Relaxed structures: amorphous Ge36Se34Te30

A learned potential made each cell by melting and quenching, and DFT then relaxed it at 0 K.

A cell of the glass, with its volume free (Ge36Se34Te30), relaxed in r2SCAN+rVV10:
100
Lattice="14.5666 0 0 0 14.5666 0 0 0 14.5666" pbc="T T T"
Te 9.608 0.972 0.203
Te 5.794 1.673 0.202
Ge 5.57 7.212 0.236
Te 2.97 4.437 0.338
Te 6.591 12.453 0.377
Se 3.974 9.282 0.586
Se 7.654 8.608 1.098
Ge 14.463 13.537 1.326
Ge 5.982 10.274 1.621
Te 0.274 1.558 1.655
Ge 12.051 4.506 1.698
Ge 5.983 14.429 2.018
Se 12.227 13.402 2.108
Se 10.869 6.489 2.263
Te 14.504 4.658 2.6
Se 4.774 6.43 2.573
Te 11.137 2.283 2.737
Te 7.608 4.478 2.888
Ge 3.557 8.578 3.01
Se 11.991 9.746 3.009
Te 1.021 11.809 2.968
Te 14.363 7.422 3.144
Te 3.588 0.086 3.222
Te 3.914 2.812 3.262
Ge 13.045 11.733 3.607
Se 8.573 12.007 3.6
Te 7.567 0.637 3.947
Se 5.228 10.149 3.871
Ge 9.698 9.76 4.045
Ge 6.797 6.816 4.094
Ge 9.644 3.723 4.341
Ge 10.924 5.81 4.567
Ge 2.101 7.177 4.75
Ge 6.388 2.915 5.012
Ge 13.225 6.512 5.38
Ge 5.304 13.901 5.442
Te 1.2 0.278 5.838
Te 13.291 2.503 5.821
Se 9.352 7.172 5.764
Ge 9.116 12.678 5.782
Se 10.882 14.304 5.838
Ge 12.231 12.327 5.906
Te 5.104 5.779 6.073
Se 8.9 2.642 6.224
Ge 2.904 2.6 6.258
Se 10.48 10.71 6.394
Te 0.45 4.907 6.495
Se 1.47 8.838 6.463
Se 2.76 12.825 6.514
Se 4.964 1.337 6.883
Se 12.825 8.225 6.995
Se 6.908 9.681 7.388
Ge 4.393 9.571 7.483
Ge 10.819 7.113 7.639
Te 7.414 13.061 7.785
Se 13.599 12.141 7.88
Ge 1.76 6.902 7.978
Ge 14.43 14.381 8.069
Se 10.927 4.874 8.298
Ge 6.12 6.206 8.436
Te 12.926 1.873 8.481
Ge 3.786 13.702 8.628
Se 2.463 3.459 8.665
Te 8.533 0.708 8.976
Ge 7.6 8.165 9.017
Te 4.039 7.591 9.413
Se 9.953 8.438 9.363
Se 4.083 11.205 9.505
Se 6.586 4.4 9.86
Te 14.501 6.925 9.95
Te 1.603 10.608 9.934
Se 1.469 14.19 9.859
Ge 2.125 1.965 10.407
Ge 10.845 5.475 10.703
Se 12.908 9.889 10.713
Se 9.408 11.587 10.731
Te 10.448 2.789 11.03
Ge 9.574 13.972 11.004
Ge 8.232 5.649 11.211
Te 4.461 1.414 11.36
Se 11.969 14.047 11.408
Te 6.947 8.104 11.628
Ge 11.615 11.701 11.652
Te 0.265 2.71 12.055
Ge 1.201 7.496 12.114
Se 2.057 9.735 12.241
Te 3.231 5.861 12.576
Se 8.15 0.24 12.719
Ge 12.407 8.966 12.92
Se 10.435 7.696 13.208
Ge 8.8 9.565 13.33
Te 0.559 12.989 13.441
Ge 9.956 3.236 13.521
Ge 3.62 0.711 13.694
Te 7.835 4.776 13.667
Se 14.076 7.503 13.829
Se 12.076 4.275 13.932
Se 11.845 11.061 13.956
Se 3.045 12.951 14.043
Ge 1.722 2.243 14.147

A cell of the glass, with its volume free (Ge36Se34Te30), relaxed in r2SCAN+rVV10:
100
Lattice="14.5777 0 0 0 14.5777 0 0 0 14.5777" pbc="T T T"
Te 6.74 4.647 0.035
Ge 10.834 1.202 0.417
Te 5.307 11.977 0.629
Ge 5.218 9.424 0.777
Se 12.131 11.543 0.765
Ge 14.298 10.667 1.189
Te 10.674 4.188 1.3
Te 7.529 8.24 1.251
Se 4.035 0.424 1.735
Se 0.869 2.034 1.667
Te 1.4 12.48 1.767
Te 8.192 0.516 2.111
Te 3.079 8.691 2.056
Ge 3.209 2.755 2.178
Ge 8.084 12.242 2.221
Se 11.924 0.327 2.63
Te 10.859 6.674 2.556
Se 13.752 8.786 2.605
Ge 11.787 12.512 2.902
Ge 5.826 0.422 3.262
Ge 3.032 11.063 3.431
Te 1.536 6.073 3.543
Te 4.143 5.281 3.962
Se 9.836 11.79 3.962
Ge 9.831 0.498 4.308
Te 6.136 12.575 4.309
Se 9.656 2.958 4.358
Te 0.044 3.912 4.485
Se 5.731 2.235 4.719
Ge 14.009 9.926 4.684
Se 13.364 12.219 4.655
Ge 3.235 2.256 4.764
Ge 9.967 6.209 4.973
Se 7.778 5.366 5.448
Se 1.626 10.138 5.354
Te 5.294 8.539 5.489
Te 2.466 14.378 5.498
Se 9.4 8.528 5.61
Ge 10.731 3.122 6.446
Se 12.959 8.545 6.441
Ge 7.654 13.578 6.351
Te 12.902 1.666 6.529
Se 11.477 5.367 6.627
Ge 3.93 5.555 6.614
Ge 7.413 7.439 6.606
Ge 0.766 4.407 6.957
Se 2.973 3.276 7.073
Te 10.627 13.235 7.315
Te 1.742 6.824 7.378
Ge 5.526 10.253 7.454
Se 3.547 11.531 7.505
Ge 10.784 9.544 7.575
Ge 3.933 13.894 7.57
Se 6.05 0.245 7.765
Te 7.858 11.236 7.784
Se 0.048 13.274 8.079
Se 5.637 5.059 8.206
Te 9.057 2.624 8.416
Ge 14.382 9.517 8.455
Te 13.849 3.122 8.688
Ge 7.056 6.887 9.097
Se 10.132 7.679 9.143
Ge 12.513 13.087 9.114
Ge 9.918 0.319 9.233
Te 4.94 8.568 9.399
Se 3.125 0.109 9.711
Ge 1.361 13.181 10.069
Te 12.372 10.702 10.278
Se 2.595 5.365 10.442
Se 11.966 0.352 10.504
Te 14.045 7.56 10.506
Se 1.798 10.804 10.478
Se 8.244 13.697 10.458
Te 5.573 3.05 10.907
Ge 11.467 7.104 11.025
Ge 0.287 4.978 11.094
Se 5.126 12.218 11.23
Se 11.139 4.81 11.346
Ge 5.82 10.032 11.454
Se 8.12 9.952 11.972
Ge 14.492 11.041 11.956
Ge 3.421 3.898 12.082
Te 7.177 5.998 12.115
Se 1.999 1.996 12.445
Se 9.192 2.368 12.411
Te 0.145 13.6 12.358
Ge 8.627 0.055 12.589
Te 4.114 8.853 13.037
Ge 6.9 2.542 13.074
Ge 3.463 11.663 13.12
Ge 8.387 8.012 13.331
Se 12.826 2.344 13.384
Te 11.015 8.196 13.416
Se 6.469 0.277 13.647
Ge 12.171 4.847 13.663
Se 0.129 9.449 13.7
Se 10.308 13.593 13.871
Te 0.617 5.491 13.963
Ge 0.48 2.867 14.108
Te 3.516 5.096 14.393

A cell of the glass, with its volume free (Ge36Se34Te30), relaxed in r2SCAN+rVV10:
100
Lattice="14.565 0 0 0 14.565 0 0 0 14.565" pbc="T T T"
Se 7.676 2.985 0.235
Te 2.085 6.056 0.296
Se 1.811 13.268 0.375
Se 10.819 5.246 0.531
Ge 14.335 14.379 0.471
Te 3.945 8.08 0.711
Te 5.011 11.803 0.737
Te 8.242 8.466 0.755
Se 12.517 8.661 0.766
Ge 6.041 4.829 0.942
Se 11.032 1.659 0.988
Se 8.682 13.271 1.021
Ge 10.978 13.814 1.286
Te 2.651 2.384 1.392
Ge 10.544 7.451 1.537
Se 13.784 4.388 2.073
Te 5.317 14.075 2.261
Ge 9.087 3.261 2.492
Ge 12.712 2.348 2.589
Se 4.96 2.937 2.63
Ge 2.472 14.384 2.591
Se 14.007 0.349 2.829
Ge 1.55 4.453 2.873
Ge 13.214 8.801 3.004
Se 9.496 10.857 3.02
Se 7.444 5.319 3.205
Se 0.826 7.826 3.262
Te 3.84 10.705 3.41
Ge 11.288 12.45 3.411
Se 4.155 6.729 3.751
Te 13.568 11.254 3.786
Te 7.953 1.309 4.03
Ge 5.372 4.736 4.238
Te 11.33 7.236 4.321
Se 11.641 3.049 4.587
Ge 4.899 12.81 4.566
Ge 9.656 9.331 4.827
Te 7.292 8.269 5.005
Ge 1.002 3.355 5.214
Ge 10.131 1.34 5.36
Te 3.739 0.358 5.606
Ge 0.871 7.128 5.59
Te 11.194 13.578 5.755
Ge 3.36 7.28 5.926
Se 6.858 12.327 5.915
Se 14.174 5.228 6.067
Te 3.65 9.942 6.23
Te 14.248 1.425 6.483
Ge 4.849 4.199 6.621
Ge 6.329 10.108 6.575
Ge 12.055 7.997 6.855
Se 2.663 3.413 7.036
Te 14.434 9.012 7.016
Te 10.582 10.166 7.091
Ge 8.362 4.252 7.235
Ge 1.791 0.208 7.421
Te 0.804 12.365 7.41
Se 6.384 2.737 7.559
Se 4.799 6.402 7.606
Te 10.09 2.224 7.805
Te 11.327 6.233 8.565
Ge 9.025 7.608 8.672
Te 4.698 12.971 9.126
Te 9.024 12.981 9.128
Te 6.133 9.785 9.196
Se 2.521 9.568 9.437
Te 3.427 0.839 9.455
Se 0.485 6.731 9.496
Te 7.993 5.307 9.82
Ge 14.339 12.332 9.792
Se 12.734 14.065 9.974
Te 13.736 2.955 10.184
Se 13.218 10.227 10.164
Ge 8.5 1.111 10.278
Ge 8.298 10.789 10.346
Ge 0.6 8.862 10.596
Se 9.781 8.97 10.605
Ge 3.182 11.506 10.655
Ge 0.408 5.037 11.167
Ge 10.945 12.795 11.194
Te 6.09 1.853 11.393
Te 9.947 3.891 11.384
Se 2.448 3.752 11.522
Se 4.048 6.764 11.479
Ge 1.125 1.469 11.644
Se 1.343 12.689 11.569
Se 4.623 10.538 12.31
Se 9.738 0.299 12.364
Ge 12.625 3.284 12.742
Se 8.231 11.139 12.708
Ge 3.366 8.577 12.803
Se 1.003 8.966 12.899
Se 13.664 5.495 13.052
Ge 3.963 4.954 13.215
Te 5.584 14.321 13.154
Te 7.386 6.749 13.322
Ge 8.046 13.426 13.293
Ge 8.986 4.726 13.7
Se 0.086 2.013 14.048
Se 12.54 12.982 14.236

A cell of the glass, with its volume free (Ge36Se34Te30), relaxed in r2SCAN+rVV10:
100
Lattice="14.6468 0 0 0 14.6468 0 0 0 14.6468" pbc="T T T"
Ge 9.372 7.545 0.13
Ge 13.267 6.544 0.559
Se 4.443 8.969 0.574
Ge 8.459 2.375 0.724
Se 2.47 5.887 0.685
Te 2.798 14.25 0.845
Se 5.973 2.76 0.959
Se 11.664 1.852 1.121
Ge 0.983 4.137 1.29
Te 12.426 8.808 1.546
Te 8.161 9.76 1.475
Te 4.912 12.909 2.025
Se 13.626 4.954 2.296
Ge 5.95 8.575 2.328
Te 9.682 5.767 2.485
Te 8.774 0.458 2.82
Se 5.819 6.237 2.782
Ge 1.836 0.828 2.926
Te 13.968 0.262 2.993
Se 2.302 3.166 2.992
Se 1.366 11.465 3.401
Ge 6.079 0.238 3.539
Ge 10.964 7.891 3.485
Se 1.257 7.78 3.619
Te 9.263 9.744 4.011
Ge 7.626 5.604 4.204
Se 5.179 9.657 4.217
Se 12.412 11.748 4.349
Se 6.838 3.384 4.5
Ge 3.865 12.073 4.518
Ge 14.517 12.958 4.604
Ge 8.802 2.04 4.936
Ge 3.452 7.767 4.951
Ge 0.915 9.637 4.967
Te 3.102 0.207 5.122
Te 6.78 12.741 5.062
Te 11.072 3.292 5.166
Ge 13.212 10.052 5.786
Te 11.859 7.815 5.915
Se 14.014 4.808 6.267
Se 8.354 6.531 6.269
Te 0.389 2.299 6.505
Se 2.544 9.461 6.634
Ge 0.901 14.197 6.607
Se 4.632 5.309 6.804
Te 10.881 14.158 6.876
Ge 8.599 0.76 7.08
Se 8.869 10.892 7.241
Te 6.386 14.07 7.474
Ge 6.401 6.635 7.698
Ge 11.153 3.197 7.801
Se 5.769 8.941 7.786
Te 12.997 10.885 8.273
Ge 10.646 12.009 8.336
Te 2.29 12.725 8.322
Ge 13.392 2.14 8.48
Ge 13.462 5.363 8.501
Se 14.495 7.463 8.609
Se 11.111 5.435 8.683
Te 8.848 2.687 8.797
Te 3.065 5.555 8.787
Ge 7.562 9.936 8.997
Se 5.57 2.393 9.052
Se 13.5 14.56 9.371
Se 6.848 5.911 9.934
Ge 4.363 0.466 9.972
Se 14.173 3.747 10.089
Ge 4.963 4.394 10.15
Ge 1.138 14.294 10.093
Te 9.181 8.48 10.321
Se 1.131 10.039 10.343
Te 6.368 11.905 10.298
Se 2.261 1.669 10.373
Ge 14.431 8.155 10.877
Te 10.314 12.493 10.935
Te 4.224 8.267 11.415
Ge 7.963 0.877 11.522
Ge 12.915 11.68 11.761
Se 0.889 6.359 11.965
Se 11.986 1.586 12.205
Se 7.983 3.276 12.296
Te 12.411 8.957 12.317
Ge 2.489 10.005 12.27
Ge 9.7 10.148 12.306
Se 1.067 13.292 12.327
Se 4.242 4.367 12.424
Se 3.199 12.31 12.37
Te 5.41 0.386 12.558
Te 6.983 11.036 12.872
Ge 5.872 2.859 13.271
Ge 5.877 8.623 13.344
Te 11.713 5.389 13.437
Se 7.3 6.769 13.656
Ge 11.254 0.203 14.033
Ge 12.69 3.023 13.97
Se 0.437 2.783 14.051
Te 8.653 14.492 14.052
Ge 0.813 7.153 14.205
Te 12.422 12.557 14.34
Te 1.129 9.71 14.493

A cell of the glass, with its volume free (Ge36Se34Te30), relaxed in r2SCAN+rVV10:
100
Lattice="14.6868 0 0 0 14.6868 0 0 0 14.6868" pbc="T T T"
Ge 12.644 5.751 0.141
Te 11.239 9.212 0.133
Se 4.53 11.981 0.355
Se 6.667 0.657 0.486
Se 2.666 0.655 0.581
Te 6.618 5.845 0.575
Se 8.233 12.027 0.829
Se 3.22 8.632 0.92
Se 2.416 4.973 1.126
Ge 2.529 13.008 1.192
Te 10.68 6.862 1.456
Se 9.499 3.129 1.673
Te 13.292 3.826 1.773
Ge 7.264 3.989 2.232
Te 13.45 13.784 2.349
Ge 6.062 1.845 2.494
Te 3.439 1.827 2.739
Ge 7.979 11.074 2.99
Ge 9.62 0.793 3.086
Ge 2.009 5.996 3.235
Se 0.055 7.376 3.225
Se 8.696 8.877 3.342
Se 12.386 10.028 3.298
Ge 2.231 12.808 3.643
Ge 13.824 5.278 3.867
Se 7.954 5.482 3.936
Se 3.965 7.112 3.975
Te 0.583 0.117 4.12
Te 5.816 10.879 4.445
Te 4.663 13.398 4.425
Te 1.598 10.436 4.499
Ge 11.96 13.535 4.496
Te 7.432 1.155 4.597
Se 1.194 4.306 4.706
Te 9.547 12.387 4.736
Ge 10.513 9.718 4.893
Te 11.356 1.305 5.109
Se 11.817 5.347 5.171
Ge 13.742 10.504 5.152
Te 4.665 3.505 5.745
Ge 6.974 4.749 5.979
Ge 4.067 6.044 6.101
Se 13.075 12.48 6.337
Se 6.133 6.73 7.025
Ge 11.906 6.85 7.057
Te 13.823 8.624 7.09
Ge 8.854 0.266 7.338
Se 2.342 7.008 7.358
Te 9.495 7.764 7.473
Te 2.511 0.712 7.556
Te 8.682 3.582 7.55
Se 6.306 0.734 7.928
Se 0.026 3.938 7.853
Te 8.43 12.312 8.198
Se 13.217 0.767 8.252
Ge 0.529 1.839 8.821
Ge 1.521 5.421 8.927
Ge 6.409 3.014 9.044
Te 4.443 12.024 8.967
Se 11.964 5.477 9.065
Ge 6.546 13.547 9.403
Ge 9.489 5.846 9.524
Te 0.425 11.937 9.491
Ge 2.392 13.603 9.455
Te 10.125 1.122 9.721
Se 3.313 4.043 9.685
Te 6.549 9.326 9.82
Ge 9.71 9.64 9.822
Te 12.577 9.75 9.815
Ge 12.88 13.512 9.78
Se 0.648 6.95 10.454
Ge 7.797 1.687 10.722
Ge 12.922 6.88 11.07
Se 6.429 5.798 11.19
Ge 0.865 1.605 11.31
Se 9.82 7.709 11.568
Ge 5.233 11.064 11.562
Se 6.757 14.36 11.636
Te 2.92 0.082 11.734
Ge 7.464 7.896 11.745
Se 3.101 9.875 11.891
Ge 3.079 4.281 12.03
Te 9.444 11.742 12.013
Te 13.644 0.053 12.214
Ge 11.425 1.678 12.266
Te 12.138 11.241 12.251
Se 3.493 6.529 12.61
Se 8.508 3.115 12.69
Se 0.959 3.513 12.735
Te 11.987 4.51 12.678
Se 4.776 2.783 12.831
Ge 6.448 4.43 13.131
Se 6.858 8.969 13.801
Te 14.286 7.742 14.019
Ge 8.908 10.21 14.104
Ge 2.912 10.485 14.146
Se 10.57 0.254 14.157
Ge 2.053 6.893 14.484
Ge 8.762 1.634 14.642
Se 0.94 11.758 14.59

A cell of the glass, with its volume free (Ge36Se34Te30), relaxed in r2SCAN+rVV10:
100
Lattice="14.6464 0 0 0 14.6464 0 0 0 14.6464" pbc="T T T"
Ge 0.051 5.119 0.09
Se 2.417 5.142 0.089
Se 14.142 7.44 0.225
Ge 9.846 0.804 0.62
Te 2.548 1.189 0.805
Te 10.629 3.339 1.093
Te 4.93 12.913 1.318
Se 11.817 11.09 1.604
Te 5.601 6.29 1.671
Ge 2.03 3.508 1.806
Se 14.295 3.652 1.923
Se 9.128 7.054 2.372
Te 2.765 8.764 2.423
Te 8.004 10.361 2.414
Se 9.168 13.969 2.365
Ge 4.204 0.385 2.63
Se 6.124 2.023 2.56
Ge 11.592 6.742 2.866
Se 0.7 10.146 2.897
Ge 11.194 12.865 3.075
Ge 5.246 4.222 3.213
Ge 8.815 4.254 3.296
Ge 5.933 11.575 3.304
Te 13.458 13.982 3.572
Se 2.993 4.033 3.905
Ge 7.904 8.335 4.013
Se 0.169 6.45 4.167
Ge 4.401 9.828 4.155
Se 11.904 8.827 4.279
Se 9.119 1.972 4.49
Ge 14.32 8.713 4.523
Se 10.942 4.942 4.6
Te 2.883 0.296 4.895
Se 5.667 7.927 4.851
Se 6.549 13.008 5.097
Ge 6.731 1.984 5.158
Se 6.547 4.555 5.155
Se 10.477 12.001 5.198
Se 12.515 0.835 5.411
Se 0.066 3.535 5.946
Ge 4.383 13.133 6.083
Te 3.199 10.821 6.212
Te 8.97 8.353 6.392
Ge 10.333 2.677 6.605
Ge 0.327 5.934 6.584
Ge 10.057 5.97 6.604
Ge 11.22 13.8 6.569
Se 14.597 9.424 6.74
Ge 12.105 8.995 6.928
Te 3.367 6.991 7.243
Te 8.998 0.34 7.411
Te 4.364 2.937 7.377
Se 8.764 4.315 7.695
Te 12.33 6.376 7.834
Te 1.169 0.164 7.943
Ge 0.172 2.585 8.087
Ge 6.004 6.759 8.224
Te 12.537 12.637 8.472
Te 4.987 13.591 8.566
Ge 3.461 4.94 8.777
Ge 3.465 1.034 8.877
Se 12.619 2.267 9.03
Te 6.272 9.333 9.284
Te 10.367 9.901 9.282
Te 0.821 11.156 9.768
Te 1.184 4.24 9.859
Ge 8.83 0.033 10.025
Ge 12.601 0.097 10.051
Se 7.139 1.746 10.095
Te 9.777 7.351 10.139
Se 5.142 5.591 10.29
Se 7.922 12.53 10.299
Ge 4.005 10.211 10.545
Se 13.416 8.106 11.092
Ge 7.958 8.886 11.313
Se 10.673 0.352 11.445
Te 3.212 1.562 11.417
Se 2.794 7.968 11.353
Ge 0.783 9.291 11.643
Ge 9.301 11.078 11.759
Se 9.41 4.163 11.858
Ge 1.277 12.66 11.855
Te 14.312 0.042 12.019
Ge 7.624 2.623 12.245
Te 3.732 13.619 12.233
Se 11.672 11.191 12.298
Te 13.259 4.337 12.727
Ge 12.748 6.861 13.017
Te 5.241 10.766 12.951
Te 5.502 3.663 13.314
Se 6.592 7.795 13.281
Te 7.925 0.416 13.572
Ge 4.089 8.436 13.661
Te 0.758 10.87 13.716
Se 10.538 7.206 13.93
Ge 9.399 5.085 14.044
Se 8.68 11.856 14.047
Ge 6.927 5.573 14.218
Ge 11.019 12.236 14.308
Se 11.875 14.511 14.515
